Relaxed structures from a DFT study of F on Se's site in free-standing monolayer 1T-SnSe2

They can include metastable forms and reference structures, such as a clean host or a free molecule. Learned potentials proposed many of the starting structures, and made any amorphous part.

A slab (FSe71Sn36, charge -1), relaxed in HSE06:
108
Lattice="22.9362 0 0 -11.4681 19.8634 0 0 0 19" pbc="T T F"
Se 20.97 1.07 7.744
Se 1.909 1.033 7.927
Se 17.145 1.095 7.867
Se -0.06 4.447 7.926
Se 15.249 4.427 7.945
Se 19.047 4.45 7.853
Se 9.548 14.305 7.947
Se 3.801 17.644 7.935
Se 7.61 17.611 7.868
Se 11.465 17.586 7.86
Se 5.746 1.126 8.015
Se 9.549 1.098 8.002
Se 13.354 1.107 7.96
Se 11.456 4.421 8.007
Se -1.895 7.711 7.997
Se 1.937 7.724 8.014
Se 9.554 7.723 8.032
Se 13.372 7.727 8.006
Se 17.203 7.733 7.987
Se -3.829 11.034 8.01
Se 0.014 11.037 7.992
Se 3.814 11.031 7.999
Se 7.646 11.023 8.006
Se 11.466 11.029 8.006
Se 15.294 11.038 8.016
Se -5.739 14.343 8.012
Se -1.92 14.342 7.993
Se 1.902 14.334 7.98
Se 5.725 14.323 7.959
Se 13.387 14.343 7.989
Se -7.649 17.678 8
Se -3.815 17.668 7.994
Se -0.015 17.655 7.981
Se 3.849 4.43 8.093
Se 7.631 4.422 8.053
Se 5.733 7.709 8.052
Sn 20.98 3.279 9.279
Sn 11.42 19.848 9.294
Sn 17.197 3.309 9.444
Sn 9.554 16.55 9.447
Sn 7.618 19.847 9.364
Sn 11.454 0 9.545
Sn 13.381 3.309 9.536
Sn -3.799 6.598 9.524
Sn 15.298 6.62 9.539
Sn -0.006 13.232 9.549
Sn 3.816 13.231 9.543
Sn 7.645 13.245 9.535
Sn 11.471 13.25 9.541
Sn 1.901 16.547 9.526
Sn 5.722 16.545 9.482
Sn -9.566 16.586 9.526
Sn 3.809 19.857 9.482
Sn 3.8 0.041 9.568
Sn 7.626 0.007 9.569
Sn 5.738 3.309 9.636
Sn 9.561 3.31 9.584
Sn 0.025 6.582 9.568
Sn 3.823 6.626 9.636
Sn 7.643 6.62 9.619
Sn 11.469 6.623 9.581
Sn -5.728 9.922 9.572
Sn -1.904 9.918 9.561
Sn 1.908 9.912 9.566
Sn 5.736 9.936 9.582
Sn 9.558 9.933 9.58
Sn 13.383 9.934 9.574
Sn -3.824 13.242 9.567
Sn -7.651 13.253 9.574
Sn -5.742 16.567 9.564
Sn -1.924 16.553 9.551
Sn 1.939 3.326 9.697
F -0.483 1.931 10.314
Se 19.189 2.18 10.925
Se 9.567 18.837 10.931
Se 15.336 2.197 11.049
Se -1.906 5.36 11.037
Se 7.659 15.493 11.049
Se -9.687 18.842 11.044
Se 5.752 18.771 11.008
Se 11.515 2.199 11.12
Se 13.403 5.508 11.113
Se 17.22 5.486 11.062
Se -3.826 8.781 11.119
Se -0.021 8.819 11.118
Se 11.479 8.835 11.14
Se 15.299 8.816 11.125
Se -5.736 12.137 11.133
Se -1.918 12.142 11.12
Se 1.907 12.14 11.115
Se 5.75 12.183 11.118
Se 9.56 12.165 11.113
Se 13.373 12.152 11.127
Se -3.822 15.441 11.122
Se -0.003 15.447 11.103
Se -7.689 15.471 11.122
Se 3.832 15.458 11.079
Se 11.45 15.48 11.065
Se -5.753 18.748 11.121
Se -1.912 18.755 11.118
Se 1.924 18.764 11.08
Se 7.691 2.204 11.152
Se 5.756 5.531 11.197
Se 9.587 5.531 11.159
Se 7.671 8.849 11.158
Se 3.842 8.87 11.15
Se 4.032 2.088 11.256
Se 1.913 5.76 11.256

A slab (FSe71Sn36, net moment 1 μB), relaxed in HSE06:
108
Lattice="22.9362 0 0 -11.4681 19.8634 0 0 0 19" pbc="T T F"
Se 3.959 4.492 7.815
Se 1.853 1.126 7.918
Se 20.974 1.074 7.858
Se -0.009 4.353 7.916
Se 19.079 4.423 7.928
Se 11.459 17.622 7.93
Se 5.75 1.111 7.979
Se 9.544 1.105 8.036
Se 13.368 1.102 8.034
Se 17.151 1.099 7.977
Se 7.692 4.412 7.987
Se 11.479 4.415 8.03
Se 15.279 4.403 8.009
Se -1.928 7.722 8
Se 1.926 7.736 7.976
Se 9.585 7.741 8.018
Se 13.378 7.734 8.03
Se 17.212 7.73 8.023
Se 5.756 7.766 7.986
Se -0.011 11.029 8.042
Se 3.818 11.024 8.034
Se 7.652 11.044 8.029
Se 11.475 11.03 8.031
Se 15.294 11.038 8.046
Se 5.728 14.337 8.034
Se 9.542 14.342 8.01
Se 13.389 14.353 8.024
Se -7.656 17.644 8.003
Se 3.798 17.642 8.031
Se 7.616 17.614 7.978
Se -3.834 17.651 8.044
Se -3.826 11.021 8.051
Se -1.915 14.344 8.06
Se 1.887 14.341 8.051
Se -5.749 14.352 8.053
Se -0.017 17.638 8.052
Sn 2.091 3.415 9.224
Sn 20.981 3.254 9.394
Sn 11.397 19.853 9.394
Sn 3.813 0.004 9.53
Sn 5.783 3.315 9.512
Sn 17.194 3.3 9.539
Sn -0.001 6.611 9.527
Sn 3.851 6.661 9.51
Sn 9.543 16.552 9.541
Sn 7.599 19.837 9.505
Sn 9.574 3.313 9.59
Sn 13.382 3.308 9.594
Sn 7.667 6.633 9.559
Sn 11.479 6.624 9.593
Sn 15.296 6.618 9.583
Sn 19.119 6.593 9.557
Sn -1.913 9.92 9.602
Sn 1.905 9.928 9.587
Sn 5.745 9.945 9.589
Sn 9.565 9.94 9.593
Sn 13.384 9.934 9.6
Sn 17.202 9.922 9.606
Sn -3.831 13.238 9.624
Sn -0.011 13.235 9.621
Sn 3.812 13.236 9.608
Sn 7.645 13.246 9.593
Sn 11.468 13.249 9.584
Sn 15.282 13.247 9.608
Sn -1.923 16.547 9.623
Sn 1.895 16.544 9.613
Sn 5.713 16.54 9.583
Sn -5.745 16.557 9.605
Sn 13.358 16.571 9.56
Sn -3.829 19.86 9.59
Sn -0.011 19.857 9.61
Sn 3.801 19.852 9.583
F -0.331 2.02 10.34
Se 3.726 2.278 11.002
Se 1.924 5.399 11
Se 7.616 2.218 11.135
Se 15.318 2.2 11.138
Se 19.182 2.198 11.051
Se -1.861 5.362 11.055
Se 5.707 5.503 11.077
Se 9.561 5.517 11.147
Se 17.236 5.48 11.124
Se 0.006 8.789 11.139
Se 3.817 8.798 11.133
Se 7.646 8.832 11.146
Se 7.653 15.476 11.139
Se 11.453 15.498 11.126
Se -5.765 18.785 11.142
Se 5.726 18.756 11.129
Se 9.582 18.824 11.052
Se -9.667 18.882 11.058
Se 11.467 2.219 11.167
Se 13.384 5.51 11.156
Se -3.801 8.774 11.152
Se 11.471 8.83 11.158
Se 15.296 8.825 11.164
Se -5.75 12.129 11.179
Se -1.909 12.112 11.181
Se 1.898 12.112 11.172
Se 5.743 12.132 11.166
Se 9.552 12.146 11.156
Se 13.379 12.145 11.164
Se -0.01 15.443 11.185
Se -7.681 15.495 11.154
Se -3.844 15.464 11.182
Se 3.818 15.453 11.169
Se -1.941 18.762 11.174
Se 1.913 18.754 11.169

A slab (FSe71Sn36, charge +1), relaxed in rev-vdW-DF2:
108
Lattice="23.0873 0 0 -11.5437 19.9942 0 0 0 19" pbc="T T F"
Se 1.977 1.08 7.82
Se 19.121 4.511 7.786
Se 5.807 1.103 7.933
Se 17.308 1.109 7.934
Se 21.193 1.12 7.867
Se 0.006 4.412 7.866
Se 15.349 4.449 7.94
Se 3.884 4.46 7.873
Se -1.927 7.782 7.934
Se 17.289 7.808 7.941
Se -7.672 17.745 7.933
Se 11.546 17.733 7.874
Se 9.635 1.107 7.988
Se 13.469 1.109 7.989
Se 7.707 4.443 7.96
Se 11.533 4.443 7.98
Se 1.93 7.774 7.951
Se 5.771 7.781 7.972
Se 9.615 7.781 7.979
Se 13.448 7.786 7.967
Se -3.846 11.107 7.989
Se 0.007 11.105 7.995
Se 3.85 11.105 8.004
Se 7.69 11.111 7.996
Se 11.536 11.109 7.98
Se 15.386 11.117 7.981
Se -5.762 14.428 7.989
Se -1.913 14.433 8.007
Se 1.931 14.435 8.013
Se 5.775 14.439 8.004
Se 9.614 14.437 7.973
Se 13.472 14.43 7.961
Se -3.83 17.762 7.986
Se 0.011 17.767 8.006
Se 3.853 17.767 7.995
Se 7.7 17.767 7.951
Sn 21.012 3.419 9.236
Sn 1.964 3.292 9.37
Sn -11.49 19.98 9.371
Sn 5.778 3.328 9.526
Sn 17.274 3.34 9.502
Sn 3.847 6.644 9.542
Sn 0.002 6.67 9.515
Sn 15.371 6.676 9.547
Sn 19.212 6.696 9.502
Sn -9.613 16.659 9.526
Sn 9.637 16.673 9.542
Sn -7.653 19.969 9.497
Sn 7.692 19.99 9.515
Sn 9.616 3.332 9.583
Sn 13.452 3.336 9.578
Sn 7.694 6.664 9.57
Sn 11.534 6.668 9.579
Sn -1.922 9.999 9.581
Sn 1.926 9.993 9.593
Sn 5.773 9.99 9.596
Sn 9.615 9.999 9.587
Sn 13.459 10.003 9.579
Sn 17.304 10.008 9.579
Sn -7.698 13.332 9.584
Sn -3.841 13.325 9.601
Sn 0.006 13.326 9.613
Sn 3.852 13.327 9.614
Sn 7.702 13.332 9.596
Sn 11.543 13.331 9.57
Sn -5.756 16.65 9.577
Sn -1.913 16.655 9.606
Sn 1.93 16.658 9.613
Sn 5.776 16.662 9.593
Sn -3.83 19.986 9.577
Sn 0.006 19.99 9.601
Sn 3.847 19.991 9.581
F 0.254 2.073 10.316
Se 19.346 2.264 11.03
Se -1.908 5.44 11.03
Se 3.761 2.206 11.071
Se 1.856 5.413 11.074
Se 5.746 5.526 11.147
Se 17.333 5.543 11.108
Se 11.554 15.587 11.148
Se -9.65 18.966 11.072
Se 9.707 19.012 11.074
Se 7.66 2.218 11.167
Se 11.543 2.224 11.193
Se 15.427 2.232 11.162
Se 9.607 5.551 11.181
Se 13.474 5.557 11.171
Se -3.839 8.849 11.162
Se -0.007 8.84 11.167
Se 3.824 8.833 11.179
Se 7.69 8.874 11.189
Se 11.542 8.887 11.184
Se 15.392 8.878 11.171
Se -5.775 12.217 11.193
Se -1.922 12.2 11.202
Se 1.926 12.201 11.209
Se 5.777 12.215 11.205
Se 9.627 12.23 11.189
Se 13.463 12.23 11.181
Se -3.849 15.55 11.199
Se 0.006 15.547 11.214
Se -7.711 15.583 11.167
Se 3.864 15.557 11.209
Se 7.73 15.598 11.179
Se -5.782 18.889 11.158
Se -1.923 18.884 11.199
Se 1.94 18.89 11.202
Se 5.808 18.912 11.167

A slab (FSe71Sn36, net moment 1 μB), relaxed in rev-vdW-DF2:
108
Lattice="23.0873 0 0 -11.5437 19.9942 0 0 0 19" pbc="T T F"
Se 21.121 1.088 7.81
Se 3.964 4.511 7.79
Se 1.882 1.127 7.854
Se 5.793 1.118 7.929
Se 17.269 1.111 7.929
Se -0.008 4.402 7.854
Se 7.737 4.44 7.942
Se 19.205 4.46 7.874
Se -1.941 7.782 7.948
Se 1.94 7.792 7.93
Se 5.789 7.813 7.942
Se 7.672 17.733 7.929
Se 11.54 17.732 7.871
Se -7.699 17.755 7.947
Se 9.61 1.115 7.988
Se 13.46 1.113 7.987
Se 11.554 4.445 7.983
Se 15.381 4.435 7.96
Se 9.647 7.791 7.97
Se 13.465 7.786 7.981
Se 17.325 7.786 7.972
Se -3.85 11.097 8.001
Se -0.007 11.106 7.993
Se 3.846 11.099 7.989
Se 7.702 11.116 7.983
Se 11.551 11.101 7.981
Se 15.397 11.111 7.997
Se -5.783 14.445 8.001
Se -1.923 14.441 8.009
Se 1.905 14.439 8.003
Se 5.77 14.434 7.987
Se 9.606 14.435 7.96
Se 13.481 14.443 7.971
Se -3.853 17.768 7.993
Se -0.011 17.758 8.003
Se 3.829 17.762 7.984
Sn 2.069 3.418 9.238
Sn 21.13 3.292 9.37
Sn 11.49 19.981 9.363
Sn 3.846 0 9.511
Sn 5.81 3.339 9.504
Sn 17.313 3.327 9.526
Sn 19.245 6.643 9.542
Sn -0.001 6.665 9.512
Sn 3.872 6.696 9.505
Sn 9.613 16.662 9.525
Sn 13.451 16.677 9.541
Sn 7.657 19.973 9.494
Sn 9.634 3.337 9.581
Sn 13.472 3.333 9.584
Sn 7.714 6.676 9.55
Sn 11.554 6.669 9.582
Sn 15.396 6.664 9.571
Sn -1.924 9.991 9.59
Sn 1.92 9.997 9.579
Sn 5.782 10.008 9.581
Sn 9.628 10.004 9.582
Sn 13.472 10 9.588
Sn 17.316 9.99 9.596
Sn -3.852 13.327 9.611
Sn -0.006 13.326 9.61
Sn 3.841 13.326 9.6
Sn 7.698 13.333 9.584
Sn 11.545 13.334 9.571
Sn 15.385 13.334 9.595
Sn -5.778 16.666 9.589
Sn -1.931 16.659 9.61
Sn 1.913 16.656 9.603
Sn 5.757 16.653 9.574
Sn -3.851 19.992 9.578
Sn -0.007 19.991 9.599
Sn 3.832 19.987 9.574
F -0.257 2.083 10.32
Se 3.742 2.279 11.034
Se 1.921 5.436 11.035
Se 19.326 2.219 11.072
Se -1.869 5.407 11.077
Se 5.745 5.539 11.111
Se 17.35 5.521 11.149
Se 11.533 15.598 11.147
Se -9.722 19.005 11.074
Se 9.662 18.96 11.071
Se 7.661 2.232 11.162
Se 11.544 2.235 11.195
Se 15.427 2.219 11.165
Se 13.473 5.548 11.183
Se 9.623 5.554 11.175
Se -3.825 8.835 11.178
Se 0.006 8.852 11.166
Se 3.839 8.852 11.163
Se 7.697 8.889 11.175
Se 11.547 8.888 11.185
Se 15.397 8.884 11.19
Se -5.786 12.211 11.206
Se -1.919 12.196 11.207
Se 1.914 12.196 11.2
Se 5.784 12.213 11.195
Se 9.617 12.226 11.183
Se 13.468 12.225 11.19
Se -0.006 15.548 11.21
Se -7.729 15.598 11.177
Se -3.865 15.568 11.206
Se 3.849 15.559 11.197
Se 7.711 15.584 11.165
Se -5.8 18.907 11.165
Se -1.95 18.887 11.2
Se 1.931 18.881 11.197
Se 5.773 18.884 11.156

A slab (FSe71Sn36, charge -1), relaxed in r2SCAN+rVV10:
108
Lattice="22.8928 0 0 -11.4464 19.8258 0 0 0 19" pbc="T T F"
Se 20.949 1.081 7.835
Se 3.925 4.469 7.814
Se 1.844 1.125 7.88
Se -0.011 4.343 7.878
Se 19.045 4.414 7.909
Se 1.933 7.73 7.949
Se 11.437 17.586 7.909
Se 5.75 1.113 7.951
Se 9.52 1.105 8.009
Se 13.353 1.104 8.012
Se 17.112 1.103 7.959
Se 7.668 4.391 7.962
Se 11.456 4.405 8.005
Se 15.252 4.385 7.988
Se -1.936 7.717 7.971
Se 5.73 7.75 7.962
Se 9.571 7.729 7.991
Se 13.346 7.721 8.004
Se 17.187 7.718 7.998
Se -3.819 10.993 8.023
Se -0.01 11.011 8.013
Se 3.811 10.997 8.009
Se 7.636 11.023 8.007
Se 11.452 11.001 8.006
Se 15.264 11.016 8.021
Se -5.745 14.327 8.024
Se -1.903 14.322 8.03
Se 1.879 14.32 8.026
Se 5.726 14.316 8.014
Se 9.516 14.32 7.991
Se 13.37 14.329 8.001
Se -7.64 17.595 7.974
Se -3.825 17.617 8.015
Se -0.013 17.597 8.026
Se 3.795 17.61 8.012
Se 7.604 17.571 7.961
Sn 2.051 3.39 9.246
Sn 20.957 3.254 9.386
Sn 11.386 19.819 9.378
Sn 3.803 0.005 9.516
Sn 5.758 3.306 9.505
Sn 17.169 3.294 9.535
Sn -0.002 6.598 9.513
Sn 3.835 6.639 9.504
Sn 7.646 6.617 9.548
Sn 19.086 6.58 9.549
Sn 9.528 16.524 9.539
Sn 7.593 19.805 9.503
Sn 9.55 3.306 9.577
Sn 13.357 3.302 9.585
Sn 11.455 6.61 9.58
Sn 15.268 6.604 9.574
Sn -1.909 9.901 9.587
Sn 1.9 9.908 9.574
Sn 5.731 9.922 9.578
Sn 9.545 9.918 9.581
Sn 13.357 9.914 9.589
Sn 17.17 9.902 9.596
Sn -3.823 13.213 9.61
Sn -0.01 13.21 9.608
Sn 3.806 13.211 9.6
Sn 7.63 13.22 9.588
Sn 11.445 13.223 9.577
Sn 15.253 13.221 9.598
Sn -5.735 16.527 9.59
Sn -1.919 16.517 9.608
Sn 1.894 16.513 9.605
Sn 5.706 16.512 9.581
Sn 13.335 16.541 9.552
Sn -3.825 19.822 9.575
Sn -0.011 19.82 9.599
Sn 3.798 19.816 9.58
F -0.284 2.059 10.324
Se 3.713 2.275 11.02
Se 1.918 5.386 11.02
Se 7.598 2.212 11.137
Se 15.291 2.198 11.147
Se 19.158 2.209 11.063
Se -1.867 5.351 11.066
Se 5.686 5.486 11.087
Se 9.548 5.501 11.149
Se 17.211 5.468 11.133
Se 0.004 8.784 11.141
Se 3.806 8.779 11.137
Se 11.433 15.475 11.135
Se -5.745 18.742 11.144
Se 5.711 18.718 11.142
Se -9.657 18.839 11.066
Se 9.585 18.793 11.063
Se 11.444 2.224 11.172
Se 13.349 5.497 11.161
Se -3.794 8.76 11.155
Se 7.631 8.821 11.15
Se 11.447 8.811 11.161
Se 15.265 8.816 11.169
Se -5.747 12.101 11.183
Se -1.899 12.085 11.182
Se 1.887 12.084 11.176
Se 5.74 12.102 11.174
Se 9.527 12.115 11.163
Se 13.36 12.114 11.17
Se -3.837 15.443 11.182
Se -0.011 15.414 11.186
Se 3.812 15.432 11.178
Se 7.641 15.447 11.15
Se -7.664 15.463 11.158
Se -1.946 18.722 11.176
Se 1.916 18.716 11.177

A slab (FSe71Sn36, charge -1), relaxed in rev-vdW-DF2:
108
Lattice="23.0873 0 0 -11.5437 19.9942 0 0 0 19" pbc="T T F"
Se 1.892 1.08 7.833
Se 21.128 1.09 7.796
Se -0.044 4.433 7.834
Se 3.951 4.503 7.806
Se 11.551 17.737 7.848
Se 5.789 1.114 7.922
Se 17.268 1.083 7.913
Se 15.352 4.445 7.946
Se 7.707 4.452 7.934
Se 19.213 4.467 7.853
Se -1.939 7.756 7.931
Se 1.935 7.789 7.923
Se 5.785 7.781 7.934
Se 9.602 14.404 7.943
Se 7.648 17.745 7.911
Se -7.721 17.77 7.928
Se 9.611 1.089 7.979
Se 13.455 1.109 7.979
Se 11.563 4.449 7.974
Se 9.639 7.786 7.963
Se 13.462 7.76 7.968
Se 17.316 7.782 7.958
Se -3.872 11.109 7.988
Se 0.013 11.118 7.982
Se 3.824 11.112 7.979
Se 7.71 11.12 7.973
Se 11.528 11.109 7.967
Se 15.408 11.117 7.983
Se -5.783 14.419 7.987
Se -1.929 14.438 8.001
Se 1.905 14.415 7.994
Se 5.764 14.43 7.977
Se 13.474 14.436 7.955
Se -3.833 17.78 7.981
Se -0.032 17.77 7.995
Se 3.845 17.772 7.972
Sn 21.128 3.3 9.344
Sn 2.025 3.392 9.264
Sn 11.498 19.975 9.339
Sn 3.845 0.002 9.499
Sn 5.794 3.337 9.499
Sn 17.31 3.327 9.509
Sn 19.241 6.642 9.523
Sn 0.001 6.663 9.502
Sn 3.863 6.683 9.5
Sn 7.707 6.671 9.544
Sn 9.611 16.658 9.506
Sn 13.449 16.674 9.518
Sn 7.656 19.97 9.474
Sn 7.69 -0.002 9.571
Sn 9.625 3.334 9.575
Sn 13.467 3.33 9.574
Sn 11.548 6.665 9.572
Sn 15.392 6.66 9.558
Sn -1.925 9.988 9.577
Sn 1.919 9.994 9.571
Sn 5.776 10.001 9.575
Sn 9.622 10 9.572
Sn 13.468 9.996 9.576
Sn 17.314 9.987 9.582
Sn -3.854 13.326 9.599
Sn -0.009 13.324 9.602
Sn 3.839 13.323 9.592
Sn 7.693 13.329 9.572
Sn 11.54 13.331 9.555
Sn 15.382 13.332 9.581
Sn 5.754 16.65 9.563
Sn -5.781 16.666 9.575
Sn -1.934 16.658 9.601
Sn 1.911 16.655 9.595
Sn -0.011 19.99 9.593
Sn 3.829 19.985 9.564
F -0.206 2.109 10.281
Se 3.779 2.248 11.044
Se 1.913 5.481 11.045
Se 19.364 2.201 11.053
Se -1.874 5.408 11.058
Se 5.745 5.538 11.108
Se 17.347 5.544 11.135
Se 11.551 15.583 11.131
Se 5.777 18.886 11.141
Se -9.722 18.998 11.055
Se 9.665 18.999 11.051
Se 7.635 2.221 11.156
Se 11.566 2.219 11.19
Se 15.411 2.208 11.155
Se 13.474 5.548 11.172
Se 9.618 5.577 11.17
Se -3.847 8.82 11.165
Se 0.021 8.834 11.158
Se 3.818 8.835 11.156
Se 7.715 8.873 11.17
Se 11.527 8.877 11.176
Se 15.413 8.869 11.178
Se -5.786 12.211 11.19
Se -1.925 12.217 11.197
Se 1.914 12.196 11.192
Se 5.781 12.239 11.188
Se 9.618 12.227 11.17
Se 13.464 12.246 11.176
Se -0.026 15.536 11.204
Se 3.866 15.545 11.19
Se -7.754 15.585 11.162
Se -3.851 15.552 11.196
Se 7.694 15.574 11.153
Se -5.809 18.929 11.156
Se -1.95 18.886 11.192
Se 1.928 18.902 11.191
